Relaxed structures: P42/mnm Ti2N(110) on Fm-3m TaN(100)

3 cells of Ti2N(110) on 7 of TaN(100), with [001] along [011]; the film is strained by +3.8% and +2.6% in the plane and −1.2% along its normal. The learned potential PET-MAD placed the film on the substrate, for up to three pairs of terminations. DFT then relaxed up to 6 Å on each side of the interface, with the rest of the substrate held and the rest of the film rigid, and the same atoms of each slab alone.

The interface (66 N, 42 Ta and 48 Ti atoms), relaxed in r2SCAN+rVV10:
156
Lattice="3.1032 0 0 0 21.7221 0 0 0 38.4" pbc="T T F"
N 2.826 3.003 6.514
N 2.826 6.106 6.514
N 2.826 9.209 6.514
N 2.826 12.312 6.514
N 2.826 15.415 6.514
N 2.826 18.518 6.514
N 2.826 21.622 6.514
Ta 1.272 1.448 6.876
Ta 1.272 4.551 6.876
Ta 1.272 7.654 6.876
Ta 1.272 10.757 6.876
Ta 1.272 13.86 6.876
Ta 1.272 16.963 6.876
Ta 1.272 20.067 6.876
Ta 2.865 3.025 8.801
Ta 2.865 6.128 8.801
Ta 2.865 9.231 8.801
Ta 2.865 12.334 8.801
Ta 2.865 15.437 8.801
Ta 2.865 18.54 8.801
Ta 2.865 21.644 8.801
N 1.314 1.476 9.052
N 1.314 4.58 9.052
N 1.314 7.683 9.052
N 1.314 10.786 9.052
N 1.314 13.889 9.052
N 1.314 16.992 9.052
N 1.314 20.095 9.052
N 2.802 3.011 11.056
N 2.802 6.114 11.056
N 2.802 9.217 11.056
N 2.802 12.32 11.056
N 2.802 15.423 11.056
N 2.802 18.526 11.056
N 2.802 21.629 11.056
Ta 1.259 1.462 11.267
Ta 1.259 4.565 11.267
Ta 1.259 7.668 11.267
Ta 1.259 10.771 11.267
Ta 1.259 13.874 11.267
Ta 1.259 16.978 11.267
Ta 1.259 20.081 11.267
Ta 0.068 0.046 13.212
Ta 0.045 3.217 13.23
Ta 0.031 6.279 13.241
Ta 0.012 9.436 13.24
Ta 0.007 12.504 13.246
Ta 0.017 15.634 13.245
Ta 0.043 18.683 13.238
N 1.594 1.631 13.433
N 1.561 7.851 13.498
N 1.554 14.063 13.506
N 1.595 20.224 13.505
N 1.567 4.757 13.591
N 1.547 10.957 13.592
N 1.573 17.147 13.58
N 3.069 0.088 15.426
N 3.036 3.223 15.487
N 3.032 6.285 15.543
N 3.018 9.385 15.539
N 3.033 12.404 15.525
N 3.075 15.51 15.523
N 3.094 18.622 15.513
Ta 1.477 1.667 15.576
Ta 1.436 7.831 15.696
Ta 1.49 13.913 15.706
Ta 1.54 20.19 15.677
Ta 1.497 4.725 15.807
Ta 1.471 10.915 15.848
Ta 1.534 17.066 15.795
Ta 0.043 21.646 17.594
N 1.596 1.485 17.683
Ta 0.055 3.032 17.698
N 1.582 7.729 17.721
N 1.58 14.187 17.734
Ta 0.032 18.911 17.733
Ta 0.04 6.034 17.841
Ta 0.047 9.397 17.839
Ta 0.032 12.567 17.834
Ta 0.03 15.87 17.8
N 1.589 10.99 18.05
N 1.585 17.399 18.016
N 1.589 20.301 18.047
N 1.597 4.495 18.101
Ti 1.609 1.027 19.653
Ti 1.62 7.664 19.678
Ti 1.605 14.42 19.692
Ti 1.613 4.083 20.123
Ti 1.611 11.036 20.071
Ti 1.597 17.874 20.056
Ti 0.057 20.555 21.429
N 1.609 0.253 21.53
N 0.061 3.981 21.513
N 0.059 11.054 21.493
N 0.053 18.216 21.46
Ti 0.062 6.097 21.591
Ti 0.062 8.983 21.602
Ti 0.057 13.127 21.591
Ti 0.055 16.045 21.603
Ti 0.059 1.856 21.671
N 1.613 7.519 21.669
N 1.608 14.61 21.682
Ti 1.608 18.357 22.836
Ti 1.613 3.962 22.928
Ti 1.611 11.069 22.92
Ti 1.61 0.148 23.583
Ti 1.611 7.466 23.642
Ti 1.61 14.646 23.644
N 0.059 0.218 24.978
Ti 0.059 2.368 24.978
N 1.61 3.837 24.978
Ti 0.058 5.308 24.978
N 0.059 7.459 24.978
Ti 0.059 9.609 24.978
N 1.61 11.078 24.978
Ti 0.058 12.549 24.978
N 0.059 14.699 24.978
Ti 0.059 16.849 24.978
N 1.61 18.319 24.978
Ti 0.058 19.789 24.978
Ti 1.61 0.217 26.369
Ti 1.61 7.457 26.369
Ti 1.61 14.698 26.369
Ti 1.61 3.837 27.032
Ti 1.61 11.078 27.032
Ti 1.61 18.319 27.032
N 1.609 0.215 28.441
Ti 0.059 1.692 28.394
N 0.059 3.834 28.378
Ti 0.058 5.977 28.394
N 1.609 7.456 28.441
Ti 0.059 8.932 28.394
N 0.059 11.074 28.378
Ti 0.058 13.218 28.394
N 1.609 14.697 28.441
Ti 0.059 16.173 28.394
N 0.059 18.315 28.378
Ti 0.058 20.459 28.394
Ti 1.61 3.835 29.768
Ti 1.61 11.075 29.768
Ti 1.61 18.316 29.768
Ti 1.61 0.209 30.528
Ti 1.61 7.45 30.528
Ti 1.61 14.691 30.528
N 0.058 0.211 31.697
Ti 0.06 2.396 31.69
Ti 0.059 5.268 31.692
N 0.058 7.452 31.697
Ti 0.06 9.637 31.69
Ti 0.059 12.509 31.692
N 0.058 14.693 31.697
Ti 0.06 16.877 31.69
Ti 0.059 19.749 31.692
N 1.609 3.828 31.897
N 1.609 11.069 31.897
N 1.609 18.309 31.897

The strained slab of P42/mnm Ti2N(110) alone (24 N and 48 Ti atoms), relaxed in r2SCAN+rVV10:
72
Lattice="3.1032 0 0 0 21.7221 0 0 0 25.6" pbc="T T F"
Ti 1.338 0.079 6.713
Ti 1.338 7.314 6.713
Ti 1.338 14.561 6.713
Ti 1.338 3.731 7.215
Ti 1.338 10.972 7.215
Ti 1.338 18.211 7.215
N 2.889 3.72 8.467
N 2.889 10.961 8.467
N 2.889 18.202 8.467
N 1.338 0.103 8.623
Ti 2.89 1.584 8.571
Ti 2.89 5.855 8.581
N 1.338 7.344 8.623
Ti 2.89 8.825 8.57
Ti 2.89 13.096 8.58
N 1.338 14.584 8.623
Ti 2.89 16.066 8.571
Ti 2.89 20.337 8.58
Ti 1.338 3.718 9.936
Ti 1.338 10.959 9.936
Ti 1.338 18.2 9.936
Ti 1.338 0.107 10.629
Ti 1.338 7.348 10.629
Ti 1.338 14.588 10.629
N 2.89 0.103 11.99
Ti 2.89 2.253 11.99
N 1.338 3.722 11.99
Ti 2.889 5.193 11.99
N 2.89 7.344 11.99
Ti 2.89 9.494 11.99
N 1.338 10.963 11.99
Ti 2.889 12.434 11.99
N 2.89 14.585 11.99
Ti 2.89 16.735 11.99
N 1.338 18.204 11.99
Ti 2.889 19.675 11.99
Ti 1.338 0.102 13.381
Ti 1.338 7.343 13.381
Ti 1.338 14.583 13.381
Ti 1.338 3.723 14.044
Ti 1.338 10.963 14.044
Ti 1.338 18.204 14.044
Ti 2.89 1.577 15.406
N 2.89 3.719 15.39
Ti 2.889 5.863 15.406
Ti 2.89 8.818 15.406
N 2.89 10.96 15.39
Ti 2.889 13.103 15.406
Ti 2.89 16.058 15.406
N 2.89 18.201 15.39
Ti 2.889 20.344 15.406
N 1.337 0.1 15.453
N 1.337 7.341 15.453
N 1.337 14.582 15.453
Ti 1.338 3.72 16.78
Ti 1.338 10.961 16.78
Ti 1.338 18.201 16.78
Ti 1.338 0.095 17.54
Ti 1.338 7.335 17.54
Ti 1.338 14.576 17.54
N 2.889 0.097 18.709
Ti 2.891 2.281 18.702
Ti 2.89 5.154 18.704
N 2.889 7.338 18.709
Ti 2.891 9.522 18.702
Ti 2.89 12.394 18.704
N 2.889 14.578 18.709
Ti 2.891 16.763 18.702
Ti 2.89 19.635 18.704
N 1.337 3.713 18.909
N 1.337 10.954 18.909
N 1.337 18.195 18.909

The interface (66 N, 42 Ta and 48 Ti atoms), relaxed in r2SCAN+rVV10:
156
Lattice="3.1032 0 0 0 21.7221 0 0 0 40.32" pbc="T T F"
N 2.826 3.003 7.371
N 2.826 6.106 7.371
N 2.826 9.209 7.371
N 2.826 12.312 7.371
N 2.826 15.415 7.371
N 2.826 18.518 7.371
N 2.826 21.622 7.371
Ta 1.272 1.448 7.732
Ta 1.272 4.551 7.732
Ta 1.272 7.654 7.732
Ta 1.272 10.757 7.732
Ta 1.272 13.86 7.732
Ta 1.272 16.963 7.732
Ta 1.272 20.067 7.732
Ta 2.865 3.025 9.658
Ta 2.865 6.128 9.658
Ta 2.865 9.231 9.658
Ta 2.865 12.334 9.658
Ta 2.865 15.437 9.658
Ta 2.865 18.54 9.658
Ta 2.865 21.644 9.658
N 1.314 1.476 9.909
N 1.314 4.58 9.909
N 1.314 7.683 9.909
N 1.314 10.786 9.909
N 1.314 13.889 9.909
N 1.314 16.992 9.909
N 1.314 20.095 9.909
N 2.802 3.011 11.912
N 2.802 6.114 11.912
N 2.802 9.217 11.912
N 2.802 12.32 11.912
N 2.802 15.423 11.912
N 2.802 18.526 11.912
N 2.802 21.629 11.912
Ta 1.259 1.462 12.124
Ta 1.259 4.565 12.124
Ta 1.259 7.668 12.124
Ta 1.259 10.771 12.124
Ta 1.259 13.874 12.124
Ta 1.259 16.978 12.124
Ta 1.259 20.081 12.124
Ta 0.02 0.1 14.092
Ta 0.034 3.207 14.081
Ta 0.029 6.288 14.123
Ta 0.057 9.357 14.099
Ta 0.044 12.452 14.117
Ta 0.044 15.563 14.081
Ta 0.003 18.74 14.089
N 1.559 17.155 14.324
N 1.568 1.645 14.377
N 1.569 4.751 14.392
N 1.583 7.81 14.43
N 1.581 10.908 14.412
N 1.58 13.993 14.37
N 1.554 20.274 14.368
N 3.038 3.144 16.322
N 3.044 9.32 16.332
N 3.001 15.517 16.295
N 3.062 0.088 16.399
N 3.075 6.224 16.432
N 3.06 12.445 16.409
N 3.062 18.627 16.373
Ta 1.469 17.024 16.488
Ta 1.479 1.64 16.574
Ta 1.489 4.585 16.602
Ta 1.418 14.051 16.566
Ta 1.52 20.219 16.581
Ta 1.475 7.837 16.68
Ta 1.493 10.807 16.65
N 1.545 17.342 18.541
Ta 3.09 2.938 18.64
Ta 3.085 9.33 18.646
N 1.555 14.071 18.644
Ta 0.003 15.71 18.574
Ta 3.088 18.915 18.625
N 1.541 1.341 18.704
N 1.54 4.592 18.668
N 1.542 11.116 18.728
Ta 3.091 21.549 18.679
N 1.546 7.549 18.772
Ta 3.092 5.978 19.378
Ta 3.1 12.711 19.354
N 1.537 20.368 19.914
Ti 1.537 17.52 20.561
Ti 1.538 0.905 20.818
N 3.09 2.421 20.785
N 3.094 9.333 20.782
Ti 1.541 10.716 20.849
N 1.543 12.749 20.846
N 3.093 16.149 20.774
Ti 1.539 3.829 20.901
N 1.541 5.905 20.87
Ti 1.54 7.958 20.911
Ti 1.543 14.803 20.994
Ti 3.084 19.986 21.66
Ti 3.09 5.865 22.247
Ti 3.091 12.758 22.249
N 1.536 18.459 22.241
Ti 3.089 2.346 22.836
Ti 3.091 16.811 22.811
Ti 3.09 9.431 22.866
Ti 1.536 0.017 23.964
N 3.087 20.33 24.026
Ti 1.538 14.476 24.137
N 1.537 2.193 24.237
Ti 1.538 4.355 24.247
N 1.538 9.42 24.249
N 3.089 13.027 24.238
N 1.538 16.653 24.237
Ti 1.536 18.893 24.177
N 3.089 5.832 24.251
Ti 1.537 7.302 24.256
Ti 1.538 11.533 24.298
Ti 3.089 2.201 25.593
Ti 3.089 9.442 25.593
Ti 3.089 16.682 25.593
Ti 3.089 5.822 26.256
Ti 3.089 13.062 26.256
Ti 3.089 20.303 26.256
Ti 1.538 0.732 27.647
N 3.089 2.201 27.646
Ti 1.537 3.672 27.646
N 1.538 5.823 27.646
Ti 1.538 7.973 27.647
N 3.089 9.442 27.646
Ti 1.537 10.913 27.646
N 1.538 13.063 27.646
Ti 1.538 15.213 27.647
N 3.089 16.682 27.646
Ti 1.537 18.153 27.646
N 1.538 20.304 27.646
Ti 3.089 5.818 29.002
Ti 3.089 13.059 29.002
Ti 3.089 20.3 29.002
Ti 3.088 2.21 29.7
Ti 3.088 9.45 29.7
Ti 3.088 16.691 29.7
Ti 1.538 0.061 31.027
Ti 1.538 4.345 31.035
N 3.088 5.824 31.002
Ti 1.538 7.301 31.027
Ti 1.538 11.586 31.035
N 3.088 13.064 31.002
Ti 1.538 14.542 31.027
Ti 1.538 18.826 31.035
N 3.088 20.305 31.002
N 1.537 2.201 31.173
N 1.537 9.442 31.173
N 1.537 16.683 31.173
Ti 3.088 2.196 32.436
Ti 3.088 9.437 32.436
Ti 3.088 16.678 32.436
Ti 3.086 5.823 32.944
Ti 3.086 13.064 32.944
Ti 3.086 20.304 32.944

The strained slab of P42/mnm Ti2N(110) alone (24 N and 48 Ti atoms), relaxed in r2SCAN+rVV10:
72
Lattice="3.1032 0 0 0 21.7221 0 0 0 25.6" pbc="T T F"
N 2.887 2.105 6.653
N 2.887 9.345 6.653
N 2.887 16.586 6.653
Ti 1.335 0.655 6.871
Ti 1.335 3.556 6.87
N 1.335 5.726 6.855
Ti 1.335 7.896 6.871
Ti 1.335 10.797 6.87
N 1.335 12.967 6.855
Ti 1.335 15.137 6.871
Ti 1.335 18.038 6.87
N 1.335 20.207 6.855
Ti 2.887 5.725 8.059
Ti 2.887 12.966 8.059
Ti 2.887 20.207 8.059
Ti 2.887 2.108 8.795
Ti 2.887 9.349 8.795
Ti 2.887 16.59 8.795
N 1.335 2.107 10.195
Ti 1.335 4.254 10.184
N 2.887 5.728 10.159
Ti 1.335 7.201 10.183
N 1.335 9.348 10.195
Ti 1.335 11.495 10.184
N 2.887 12.968 10.159
Ti 1.335 14.442 10.183
N 1.335 16.589 10.195
Ti 1.335 18.736 10.184
N 2.887 20.209 10.159
Ti 1.335 21.683 10.183
Ti 2.887 2.107 11.557
Ti 2.887 9.348 11.557
Ti 2.887 16.589 11.557
Ti 2.887 5.728 12.219
Ti 2.887 12.969 12.219
Ti 2.887 20.209 12.219
Ti 1.335 0.638 13.611
N 2.887 2.107 13.61
Ti 1.335 3.578 13.61
N 1.335 5.729 13.61
Ti 1.335 7.879 13.611
N 2.887 9.348 13.61
Ti 1.335 10.819 13.61
N 1.335 12.97 13.61
Ti 1.335 15.12 13.611
N 2.887 16.589 13.61
Ti 1.335 18.06 13.61
N 1.335 20.211 13.61
Ti 2.886 5.725 14.966
Ti 2.886 12.966 14.966
Ti 2.886 20.206 14.966
Ti 2.886 2.116 15.664
Ti 2.886 9.357 15.664
Ti 2.886 16.598 15.664
Ti 1.335 4.252 16.999
N 2.886 5.73 16.966
Ti 1.335 7.208 16.991
Ti 1.335 11.492 16.999
N 2.886 12.971 16.966
Ti 1.335 14.448 16.991
Ti 1.335 18.733 16.999
N 2.886 20.211 16.966
Ti 1.335 21.689 16.991
N 1.334 2.108 17.137
N 1.334 9.348 17.137
N 1.334 16.589 17.137
Ti 2.885 2.103 18.399
Ti 2.885 9.343 18.399
Ti 2.885 16.584 18.399
Ti 2.883 5.729 18.908
Ti 2.883 12.97 18.908
Ti 2.883 20.211 18.908

The interface (66 N, 42 Ta and 48 Ti atoms), relaxed in r2SCAN+rVV10:
156
Lattice="3.1032 0 0 0 21.7221 0 0 0 40.32" pbc="T T F"
N 2.826 3.003 7.066
N 2.826 6.106 7.066
N 2.826 9.209 7.066
N 2.826 12.312 7.066
N 2.826 15.415 7.066
N 2.826 18.518 7.066
N 2.826 21.622 7.066
Ta 1.272 1.448 7.427
Ta 1.272 4.551 7.427
Ta 1.272 7.654 7.427
Ta 1.272 10.757 7.427
Ta 1.272 13.86 7.427
Ta 1.272 16.963 7.427
Ta 1.272 20.067 7.427
Ta 2.865 3.025 9.352
Ta 2.865 6.128 9.352
Ta 2.865 9.231 9.352
Ta 2.865 12.334 9.352
Ta 2.865 15.437 9.352
Ta 2.865 18.54 9.352
Ta 2.865 21.644 9.352
N 1.314 1.476 9.604
N 1.314 4.58 9.604
N 1.314 7.683 9.604
N 1.314 10.786 9.604
N 1.314 13.889 9.604
N 1.314 16.992 9.604
N 1.314 20.095 9.604
N 2.802 3.011 11.607
N 2.802 6.114 11.607
N 2.802 9.217 11.607
N 2.802 12.32 11.607
N 2.802 15.423 11.607
N 2.802 18.526 11.607
N 2.802 21.629 11.607
Ta 1.259 1.462 11.818
Ta 1.259 4.565 11.818
Ta 1.259 7.668 11.818
Ta 1.259 10.771 11.818
Ta 1.259 13.874 11.818
Ta 1.259 16.978 11.818
Ta 1.259 20.081 11.818
Ta 0.036 0.093 13.791
Ta 0.036 3.196 13.775
Ta 0.032 6.314 13.769
Ta 0.032 9.427 13.77
Ta 0.016 12.552 13.783
Ta 0.025 15.616 13.792
Ta 0.017 18.74 13.797
N 1.575 4.752 14.042
N 1.574 7.867 14.043
N 1.579 1.633 14.072
N 1.565 10.991 14.056
N 1.56 14.072 14.124
N 1.562 17.173 14.073
N 1.563 20.27 14.117
N 3.049 3.094 16.008
N 3.04 9.414 15.996
N 3.039 0.052 16.141
N 3.06 6.261 16.055
N 3.052 15.589 16.104
N 3.055 18.647 16.111
Ta 1.508 4.668 16.212
Ta 1.498 7.84 16.218
Ta 1.467 10.921 16.246
N 3.049 12.456 16.168
Ta 1.465 1.569 16.264
Ta 1.484 17.108 16.299
Ta 1.497 20.214 16.338
Ta 1.505 14.021 16.35
Ta 3.091 3.449 18.191
Ta 3.09 6.295 18.199
Ta 3.095 9.124 18.183
N 1.534 1.772 18.347
N 1.53 10.796 18.335
N 1.522 17.137 18.342
Ta 3.088 0.084 18.446
Ta 3.07 12.49 18.443
Ta 3.077 15.358 18.367
Ta 3.065 18.935 18.371
N 1.538 4.865 18.534
N 1.539 7.72 18.567
N 1.525 20.382 18.629
N 1.522 13.905 18.651
Ti 1.551 2.236 20.317
Ti 1.551 10.324 20.309
Ti 1.545 17.139 20.337
N 1.56 6.271 21.506
Ti 0.007 4.827 21.606
Ti 0.008 7.714 21.616
Ti 0.003 0.357 21.746
N 0.003 2.535 21.684
N 0.003 10.007 21.676
Ti 0.005 12.188 21.749
N 1.552 13.614 21.697
Ti 0 14.977 21.666
N 3.101 17.135 21.713
Ti 0.002 19.293 21.664
N 1.553 20.658 21.695
Ti 1.557 2.669 23.021
Ti 1.558 9.875 23.017
Ti 1.552 17.136 23.077
Ti 1.559 6.271 23.655
Ti 1.557 13.582 23.761
Ti 1.556 20.686 23.761
Ti 0.006 1.179 25.08
N 1.558 2.655 25.086
Ti 0.007 4.129 25.076
N 0.007 6.272 25.076
Ti 0.007 8.415 25.072
N 1.558 9.889 25.084
Ti 0.006 11.365 25.077
N 0.006 13.522 25.122
Ti 0.005 15.665 25.12
N 1.556 17.133 25.116
Ti 0.005 18.602 25.121
N 0.006 20.745 25.121
Ti 1.558 6.272 26.482
Ti 1.558 13.513 26.482
Ti 1.558 20.753 26.482
Ti 1.558 2.652 27.145
Ti 1.558 9.893 27.145
Ti 1.558 17.133 27.145
Ti 0.006 0.502 28.533
N 0.006 2.648 28.509
Ti 0.006 4.796 28.535
N 1.557 6.27 28.526
Ti 0.006 7.743 28.533
N 0.006 9.888 28.509
Ti 0.006 12.037 28.535
N 1.557 13.511 28.526
Ti 0.006 14.984 28.533
N 0.006 17.129 28.509
Ti 0.006 19.277 28.535
N 1.557 20.752 28.526
Ti 1.557 2.649 29.885
Ti 1.557 9.89 29.885
Ti 1.557 17.131 29.885
Ti 1.558 6.268 30.568
Ti 1.558 13.508 30.568
Ti 1.558 20.749 30.568
Ti 0.006 1.219 31.889
Ti 0.007 4.073 31.886
Ti 0.006 8.46 31.889
Ti 0.007 11.314 31.886
Ti 0.006 15.7 31.889
Ti 0.007 18.555 31.886
N 1.556 2.644 31.98
N 0.006 6.267 32.009
N 1.556 9.884 31.98
N 0.006 13.508 32.009
N 1.556 17.125 31.98
N 0.006 20.748 32.009
Ti 1.559 6.258 33.247
Ti 1.559 13.499 33.247
Ti 1.559 20.739 33.247

The strained slab of P42/mnm Ti2N(110) alone (24 N and 48 Ti atoms), relaxed in r2SCAN+rVV10:
72
Lattice="3.1032 0 0 0 21.7221 0 0 0 25.92" pbc="T T F"
Ti 1.361 2.505 6.572
Ti 1.361 9.746 6.572
Ti 1.361 16.986 6.572
Ti 2.913 0.304 7.835
N 2.913 2.506 7.8
Ti 2.913 4.707 7.835
N 1.361 6.126 7.777
Ti 2.913 7.545 7.835
N 2.913 9.746 7.8
Ti 2.913 11.948 7.835
N 1.361 13.367 7.777
Ti 2.913 14.785 7.835
N 2.913 16.987 7.8
Ti 2.913 19.188 7.835
N 1.361 20.607 7.777
Ti 1.361 2.506 9.209
Ti 1.361 9.747 9.209
Ti 1.361 16.988 9.209
Ti 1.361 6.125 9.88
Ti 1.361 13.366 9.88
Ti 1.361 20.607 9.88
Ti 2.913 1.029 11.236
N 1.361 2.506 11.248
Ti 2.913 3.982 11.237
Ti 2.913 8.27 11.236
N 1.361 9.746 11.248
Ti 2.913 11.223 11.237
Ti 2.913 15.511 11.236
N 1.361 16.987 11.248
Ti 2.913 18.464 11.237
N 2.913 6.126 11.26
N 2.913 13.367 11.26
N 2.913 20.607 11.26
Ti 1.361 6.126 12.63
Ti 1.361 13.367 12.63
Ti 1.361 20.608 12.63
Ti 1.361 2.506 13.293
Ti 1.361 9.747 13.293
Ti 1.361 16.988 13.293
Ti 2.913 0.357 14.682
N 2.913 2.502 14.657
Ti 2.913 4.65 14.683
N 1.361 6.125 14.675
Ti 2.913 7.598 14.682
N 2.913 9.743 14.657
Ti 2.913 11.891 14.683
N 1.361 13.365 14.675
Ti 2.913 14.838 14.682
N 2.913 16.984 14.657
Ti 2.913 19.132 14.683
N 1.361 20.606 14.675
Ti 1.361 2.504 16.034
Ti 1.361 9.745 16.034
Ti 1.361 16.985 16.034
Ti 1.361 6.122 16.716
Ti 1.361 13.363 16.716
Ti 1.361 20.604 16.716
Ti 2.913 1.073 18.037
Ti 2.914 3.928 18.035
Ti 2.913 8.314 18.037
Ti 2.914 11.169 18.035
Ti 2.913 15.555 18.037
Ti 2.914 18.409 18.035
N 1.36 2.498 18.128
N 1.36 9.739 18.128
N 1.36 16.98 18.128
N 2.913 6.121 18.157
N 2.913 13.362 18.157
N 2.913 20.603 18.157
Ti 1.363 6.113 19.395
Ti 1.363 13.353 19.395
Ti 1.363 20.594 19.395
